Relaxed surfaces of Ag2TaSbO6 (C2/c)

Miller indices refer to the conventional cell with roughly a = 16.3 Å, b = 8.3 Å, c = 9.5 Å, beta = 119.9°. A slab's termination, or an adsorbate's site, needn't be the most stable one. Unless it was free, the lattice is the bulk crystal's, which may come from another functional.

A (100) slab (16 Ag, 48 O, 8 Sb and 8 Ta atoms), relaxed in r2SCAN with the first 28 atoms held:
80
Lattice="8.2834 0 0 0 9.5778 0 0 0 29.3114" pbc="T T F"
O 0.617 0.845 12.2
O 7.667 5.634 12.2
O 4.623 3.127 12.588
Ta 6.096 4.581 12.574
O 3.66 7.916 12.588
Ta 2.187 9.37 12.574
O 7.419 3.042 12.902
O 0.865 7.831 12.902
Ag 2.412 4.467 13.244
Ag 5.872 9.256 13.244
O 2.576 0.302 14.269
O 5.707 5.091 14.269
Ag 4.415 1.85 14.656
Ag 7.412 1.85 14.656
Ag 0.871 6.639 14.656
Ag 3.869 6.639 14.656
O 2.576 3.398 15.043
O 5.707 8.187 15.043
Ag 5.872 4.022 16.067
Ag 2.412 8.811 16.067
O 7.419 0.659 16.409
O 0.865 5.447 16.409
O 4.623 0.573 16.723
Ta 2.187 3.908 16.737
O 3.66 5.362 16.723
Ta 6.096 8.697 16.737
O 0.617 2.855 17.111
O 7.667 7.644 17.111
Ag 3.465 2.152 7.846
O 1.939 3.723 7.791
Ag 4.819 6.941 7.846
O 6.344 8.512 7.791
O 4.968 1.234 9.157
O 3.315 6.023 9.157
Ag 1.759 0.527 9.353
Ta 1.98 4.432 9.447
Ag 6.524 5.316 9.353
Ta 6.304 9.221 9.447
O 7.793 0.994 9.533
O 0.49 5.783 9.533
O 3.571 3.508 10.065
O 4.712 8.297 10.065
O 0.921 3.202 10.511
O 7.363 7.991 10.511
O 6.33 3.335 10.589
O 1.953 8.124 10.589
Sb 4.643 2.163 10.89
Sb 3.64 6.952 10.89
Sb 7.806 2.078 11.199
Sb 0.477 6.867 11.199
O 3.223 0.946 11.421
O 5.06 5.735 11.421
O 6.114 0.894 11.5
O 2.17 5.683 11.5
O 3.269 2.77 17.848
O 6.153 2.802 17.8
O 2.13 7.591 17.8
O 5.014 7.559 17.848
Sb 7.83 1.61 18.091
Sb 0.454 6.399 18.091
Sb 4.663 1.546 18.429
Sb 3.621 6.335 18.429
O 0.944 0.437 18.686
O 6.329 0.358 18.742
O 1.954 5.147 18.742
O 7.339 5.226 18.686
O 3.567 0.321 19.407
O 4.716 5.11 19.407
O 7.81 2.676 19.777
Ta 6.286 4.057 19.844
O 0.474 7.465 19.777
Ta 1.997 8.846 19.844
O 4.966 2.565 20.091
O 3.317 7.354 20.091
Ag 2.745 3.472 20.225
Ag 5.538 8.261 20.225
Ag 0.692 1.69 21.245
Ag 7.592 6.479 21.245
O 6.628 4.616 21.528
O 1.655 9.405 21.528

A (100) slab (16 Ag, 48 O, 8 Sb and 8 Ta atoms), relaxed in r2SCAN:
80
Lattice="8.2834 0 0 0 9.5778 0 0 0 32.1349" pbc="T T F"
Ag 6.316 1.551 8.574
O 1.959 3.743 9.145
O 6.563 9.018 9.175
Ag 3.576 2.209 9.29
Ag 0.633 2.129 9.514
O 4.988 1.274 10.623
O 3.317 5.948 10.636
O 7.808 1.108 10.949
Ta 2.046 4.515 10.877
Ag 6.471 5.473 10.856
O 0.513 5.782 10.932
Ta 6.326 9.216 10.95
O 4.806 8.151 11.329
O 3.554 3.456 11.508
O 7.45 7.987 11.87
O 0.952 3.288 11.967
O 6.353 3.354 12.043
O 2.019 8.114 12.03
Sb 3.67 6.95 12.288
Sb 4.681 2.192 12.378
Sb 7.875 2.133 12.649
Sb 0.55 6.87 12.603
O 6.183 0.872 12.877
O 2.192 5.65 12.925
O 5.073 5.716 12.863
O 3.355 0.935 12.955
O 0.655 0.859 13.585
O 7.699 5.648 13.566
Ta 2.211 9.355 13.944
Ta 6.154 4.603 14.023
O 3.696 7.891 14.01
O 4.722 3.122 14.101
O 7.5 3.076 14.344
O 0.846 7.84 14.299
Ag 2.384 4.427 14.658
Ag 5.901 9.266 14.654
O 2.563 0.237 15.663
O 5.783 5.169 15.699
Ag 3.864 6.666 16.035
Ag 4.42 1.823 16.1
Ag 7.459 1.844 16.083
Ag 0.824 6.645 16.052
O 2.5 3.32 16.435
O 5.721 8.252 16.472
Ag 5.899 4.062 17.477
Ag 2.383 8.801 17.48
O 7.437 0.649 17.835
O 0.784 5.413 17.791
O 3.561 5.367 18.034
O 4.588 0.599 18.125
Ta 2.129 3.886 18.112
Ta 6.073 8.712 18.19
O 7.628 7.63 18.55
O 0.584 2.841 18.569
O 6.091 2.839 19.21
O 4.928 7.554 19.18
O 3.21 2.773 19.272
O 2.1 7.617 19.258
Sb 7.733 1.619 19.532
Sb 0.409 6.356 19.486
Sb 4.614 1.539 19.847
Sb 3.602 6.298 19.757
O 6.265 0.375 20.105
O 1.931 5.135 20.092
O 7.332 5.201 20.168
O 0.834 0.502 20.265
O 4.729 5.033 20.627
O 3.477 0.338 20.806
O 7.77 2.708 21.203
O 0.475 7.381 21.186
Ta 1.957 8.851 21.185
Ag 1.813 3.016 21.279
Ta 6.237 3.974 21.258
O 4.966 2.541 21.499
O 3.296 7.215 21.512
Ag 7.651 6.36 22.621
Ag 4.707 6.28 22.845
O 6.325 4.746 22.99
O 1.72 9.049 22.959
Ag 1.968 6.939 23.561

A (11-1) slab (16 Ag, 48 O, 8 Sb and 8 Ta atoms), relaxed in r2SCAN:
80
Lattice="9.3323 0 0 1.2999 9.7893 0 0 0 26.9766" pbc="T T F"
O 1.622 0.597 7.34
O 6.888 5.557 7.69
Ag 4.8 7.281 7.878
Ag 2.071 8.536 7.879
O 5.569 9.27 7.866
O 9.571 4.428 8.016
O 8.073 8.029 8.047
O 3.638 5.557 8.073
Ag 8.632 2.571 8.153
Ag 5.924 3.718 8.245
Sb 3.153 1.139 8.259
Sb 8.556 6.153 8.3
O 1.138 6.646 8.258
O 7.559 0.865 8.423
O 5.022 1.722 8.428
O 2.566 3.012 8.372
Ta 2.115 4.82 8.687
Ta 7.368 9.676 8.677
O 2.832 0.704 10.09
O 8.453 6.075 10.215
O 7.168 9.41 10.518
O 2.089 4.927 10.576
O 6.223 4.43 11.182
O 8.95 3.684 11.663
O 1.86 9.76 11.746
Ag 5.313 2.722 11.841
Ta 7.675 5.314 11.774
Ta 2.285 0.525 11.889
O 4.689 8.567 11.884
O 2.093 2.413 12.085
Ag 8.101 1.603 12.187
Sb 1.42 4.197 12.249
Ag 1.047 7.89 12.201
O 6.924 7.025 12.262
Sb 6.592 8.9 12.295
Ag 3.855 6.715 12.495
O 4.46 0.964 12.63
O 9.72 5.928 12.731
O 8.324 9.475 13.01
O 3.025 4.879 13.162
O 7.608 4.91 13.815
O 2.309 0.314 13.967
O 0.913 3.861 14.246
O 6.172 8.825 14.347
Ag 6.778 3.074 14.482
Sb 4.041 0.889 14.682
O 3.708 2.764 14.714
Sb 9.212 5.592 14.727
Ag 0.253 1.899 14.776
Ag 2.531 8.186 14.789
O 8.539 7.376 14.892
O 5.943 1.222 15.093
Ag 5.319 7.067 15.135
Ta 8.347 9.265 15.088
O 8.772 0.03 15.231
Ta 2.957 4.475 15.202
O 1.682 6.105 15.314
O 4.409 5.359 15.795
O 8.544 4.862 16.401
O 3.464 0.379 16.459
O 2.179 3.715 16.761
O 7.8 9.085 16.887
Ta 3.264 0.113 18.299
Ta 8.517 4.97 18.29
O 5.61 8.068 18.549
O 8.066 6.778 18.604
O 3.074 8.924 18.554
O 9.494 3.144 18.719
Sb 2.077 3.636 18.677
Ag 4.708 6.071 18.731
Sb 7.479 8.651 18.718
Ag 2 7.218 18.824
O 2.559 1.76 18.93
O 6.994 4.232 18.904
O 1.061 5.361 18.96
O 5.064 0.519 19.111
Ag 8.561 1.253 19.097
Ag 5.832 2.508 19.099
O 3.744 4.232 19.287
O 9.011 9.192 19.637

A (110) slab (16 Ag, 48 O, 8 Sb and 8 Ta atoms), relaxed in r2SCAN:
80
Lattice="9.3323 0 0 -4.3562 8.5299 0 0 0 28.9898" pbc="T T F"
O 8.14 2.034 7.843
O 1.592 1.27 8.169
O 4.818 1.836 8.164
O 6.167 4.524 8.231
Sb 6.454 2.585 8.544
Ag 3.385 0.009 8.576
Ag 2.663 3.211 8.662
O 3.247 5.547 8.748
Ag -1.202 5.604 8.678
Ta -0.048 0.663 8.846
O 5.587 7.316 8.801
O 0.512 6.833 8.861
O 3.052 8.299 9.136
Sb 5.026 5.626 9.546
Ta 2.058 6.877 9.859
O 7.103 2.839 10.295
O 0.134 1.197 10.545
O 4.519 3.977 10.624
O -2.718 5.504 10.766
Ag 0.671 3.255 10.864
O 1.781 5.11 11.004
O 3.963 6.502 11.112
O 1.384 7.838 11.406
Ag -1.884 7.258 11.613
Ta 6.405 3.712 11.896
Sb 3.365 4.811 12.134
O 5.71 2.056 12.436
Ag 4.682 8.176 12.372
O 3.394 0.408 12.513
O 2.732 3.083 12.683
O -1.389 3.821 12.873
Sb 5.301 0.277 13.008
O 5.131 4.712 13.052
O 0.619 1.289 13.464
Ag -0.382 5.484 13.583
O 2.655 5.814 13.607
Ta 2.352 1.592 13.848
O 7.024 0.104 13.907
Ag -3.127 6.471 14.258
O 0.5 7.271 14.293
O 4.476 1.259 14.697
Ag 8.103 2.059 14.732
Ta 2.624 6.938 15.142
O -2.048 8.426 15.083
O 2.322 2.716 15.383
Ag 5.358 3.046 15.406
O 4.357 7.241 15.526
O -0.155 3.818 15.938
Sb -0.325 8.253 15.981
O 6.365 4.709 16.116
O 2.244 5.447 16.307
O 1.582 8.122 16.477
Ag 0.294 0.354 16.618
O -0.734 6.474 16.554
Sb 1.611 3.718 16.856
Ta -1.429 4.818 17.094
Ag 6.86 1.272 17.377
O 3.592 0.692 17.583
O 1.013 2.028 17.878
O 3.195 3.419 17.986
Ag 4.305 5.275 18.126
O 7.694 3.026 18.224
O 0.457 4.553 18.366
O 4.842 7.333 18.444
O -2.126 5.691 18.695
Ta 2.918 1.653 19.13
Sb -0.05 2.904 19.444
O 1.924 0.231 19.853
O 4.464 1.697 20.129
Ta 5.024 7.867 20.144
O -0.611 1.214 20.188
O 1.73 2.983 20.242
Ag 6.178 2.926 20.312
Ag 2.313 5.318 20.328
Sb -1.477 5.945 20.446
Ag 1.591 8.521 20.414
O -1.191 4.006 20.758
O 0.158 6.694 20.825
O 3.384 7.26 20.821
O -3.164 6.496 21.147

A (30-1) slab (32 Ag, 96 O, 16 Sb and 16 Ta atoms), relaxed in r2SCAN with the first 76 atoms held:
160
Lattice="8.2834 0 0 0 24.8501 0 0 0 28.0515" pbc="T T F"
O 0.481 8.091 11.693
O 3.66 20.516 11.693
O 3.277 7.84 11.899
O 0.865 20.265 11.899
Ag 6.553 2.902 12.27
O 0.885 10.848 12.286
O 6.309 10.807 12.285
Ag 5.872 15.327 12.27
O 6.116 23.232 12.285
O 3.257 23.273 12.286
O 3.525 1.345 12.443
O 0.617 13.771 12.443
Ta 1.955 9.284 12.525
Sb 7.82 12.195 12.523
Ta 2.187 21.709 12.525
Sb 4.605 24.62 12.523
Ag 0.273 5.852 12.637
Ag 3.27 5.852 12.637
Ag 0.871 18.277 12.637
Ag 3.869 18.277 12.637
Ta 1.955 2.42 12.749
Ta 2.187 14.845 12.749
O 3.525 10.359 12.831
Sb 4.605 11.934 12.751
O 0.617 22.784 12.831
Sb 7.82 24.359 12.751
O 0.885 0.856 12.988
O 6.309 0.897 12.989
Ag 6.553 8.802 13.005
O 3.257 13.281 12.988
O 6.116 13.322 12.989
Ag 5.872 21.228 13.005
O 3.277 3.864 13.375
O 0.865 16.289 13.375
O 0.481 3.613 13.581
O 3.66 16.038 13.581
O 6.718 6.889 13.85
O 5.707 19.314 13.85
O 1.565 8.717 14.202
O 2.576 21.142 14.202
O 7.802 11.993 14.471
O 4.623 24.418 14.471
O 5.006 11.741 14.677
O 7.419 24.166 14.677
Ag 1.73 6.803 15.047
Ag 2.412 19.228 15.047
O 2.167 2.284 15.063
O 5.027 2.324 15.064
O 1.974 14.709 15.063
O 7.398 14.749 15.064
O 4.758 5.247 15.221
O 7.667 17.672 15.221
Ta 6.096 0.761 15.303
Sb 3.679 3.672 15.301
Ta 6.329 13.186 15.303
Sb 0.463 16.097 15.301
Ag 5.013 9.753 15.414
Ag 8.01 9.753 15.414
Ag 4.415 22.178 15.414
Ag 7.412 22.178 15.414
Sb 0.463 3.41 15.528
Ta 6.329 6.321 15.526
Sb 3.679 15.835 15.528
Ta 6.096 18.746 15.526
O 7.667 1.835 15.608
O 4.758 14.26 15.608
Ag 2.412 0.279 15.782
O 1.974 4.798 15.766
O 7.398 4.757 15.765
Ag 1.73 12.704 15.782
O 2.167 17.223 15.766
O 5.027 17.182 15.765
O 5.006 7.766 16.152
O 7.419 20.191 16.152
O 7.802 7.514 16.358
O 4.623 19.939 16.358
O 6.043 12.127 8.381
O 6.382 24.552 8.381
Ag 5.706 1.792 8.662
Ag 6.719 14.217 8.662
O 5.253 3.913 9.015
O 7.172 16.338 9.015
O 2.05 7.237 9.117
O 2.091 19.662 9.117
O 7.858 4.12 9.33
O 4.567 16.545 9.33
O 7.558 6.892 9.384
O 7.64 9.811 9.407
O 4.867 19.317 9.384
O 4.785 22.236 9.407
O 4.775 6.603 9.738
O 7.65 19.028 9.738
Ag 1.456 5.18 9.837
Ta 6.422 5.242 9.789
Sb 0.474 8.336 9.794
O 4.904 9.548 9.757
Ag 2.685 17.605 9.837
Ta 6.003 17.667 9.789
Sb 3.668 20.761 9.794
O 7.521 21.973 9.757
Ta 6.164 11.133 9.852
Ta 6.262 23.558 9.852
Sb 3.67 8.121 10
Sb 0.471 20.546 10
Ag 8.074 1.961 10.058
Ag 3.569 3.444 10.082
Ag 4.351 14.386 10.058
Ag 0.573 15.869 10.082
O 2.141 9.465 10.231
O 2.001 21.89 10.231
O 7.476 12.362 10.624
O 4.95 24.787 10.624
O 4.675 12.208 10.802
O 7.75 24.633 10.802
O 1.724 3.04 11.033
O 2.417 15.465 11.033
O 6.445 4.96 11.587
O 5.981 17.385 11.587
O 1.839 10.646 16.464
O 2.303 23.071 16.464
O 5.866 0.14 17.018
O 6.559 12.565 17.018
O 3.608 3.397 17.25
O 0.534 15.822 17.25
O 0.808 3.244 17.428
O 3.334 15.669 17.428
O 6.143 6.14 17.82
O 6.283 18.565 17.82
Ag 3.933 1.219 17.993
Ag 4.715 12.161 17.969
Ag 0.209 13.644 17.993
Ag 7.711 24.586 17.969
Sb 4.613 7.485 18.051
Sb 7.812 19.91 18.051
Ta 2.12 4.473 18.199
Ag 6.827 10.425 18.214
Ta 2.022 16.898 18.199
Ag 5.598 22.85 18.214
O 3.379 6.057 18.295
Sb 7.81 7.27 18.258
O 3.508 9.002 18.313
Ta 1.861 10.363 18.262
O 0.763 18.482 18.295
Sb 4.615 19.695 18.258
O 0.634 21.427 18.313
Ta 2.281 22.788 18.262
O 0.643 5.794 18.645
O 3.498 18.22 18.645
O 0.725 8.714 18.667
O 0.425 11.486 18.722
O 3.416 21.139 18.667
O 3.716 23.911 18.722
O 6.233 8.369 18.934
O 6.192 20.794 18.934
O 3.03 11.693 19.036
O 1.112 24.118 19.036
Ag 1.564 1.388 19.39
Ag 2.578 13.813 19.39
O 2.241 3.478 19.67
O 1.901 15.903 19.67
